Relaxed crystal structures

AgHg2GaSe4 (I-42m), relaxed in HSE06:
{"group": "I-42m", "cell": {"a": 6.1, "c": 11.715}, "sites": [["Ag", "2a", 0, 0, 0], ["Hg", "4d", 0, 0.5, 0.25], ["Ga", "2b", 0, 0, 0.5], ["Se", "8i", 0.2331, 0.2331, 0.3838]]}

AgMgGaSe3 (C2221), relaxed in HSE06:
{"group": "C222_1", "cell": {"a": 16.91, "b": 6.119, "c": 5.914}, "sites": [["Ag", "4a", 0.4128, 0, 0], ["Mg", "4a", 0.7535, 0, 0], ["Ga", "4a", 0.0797, 0, 0], ["Se", "4b", 0, 0.7748, 0.25], ["Se", "8c", 0.835, 0.2338, 0.2776]]}

Ag2MgSiSe4 (I-42m), relaxed in HSE06:
{"group": "I-42m", "cell": {"a": 5.779, "c": 12.141}, "sites": [["Ag", "4d", 0, 0.5, 0.25], ["Mg", "2a", 0, 0, 0], ["Si", "2b", 0, 0, 0.5], ["Se", "8i", 0.2257, 0.2257, 0.3887]]}

Ag2MgSiSe4 (Pc), relaxed in HSE06:
{"group": "Pn", "cell": {"a": 6.845, "b": 7.106, "c": 8.352, "beta": 90.23}, "sites": [["Ag", "2a", 0, 0.3221, 0.25], ["Ag", "2a", -0.0172, 0.854, -0.0026], ["Mg", "2a", -0.012, 0.3156, 0.7389], ["Si", "2a", -0.0156, 0.8183, 0.4939], ["Se", "2a", 0.3837, 0.3328, 0.2207], ["Se", "2a", 0.3663, 0.323, 0.7682], ["Se", "2a", 0.3734, 0.8791, -0.003], ["Se", "2a", 0.3174, 0.8071, 0.4904]]}
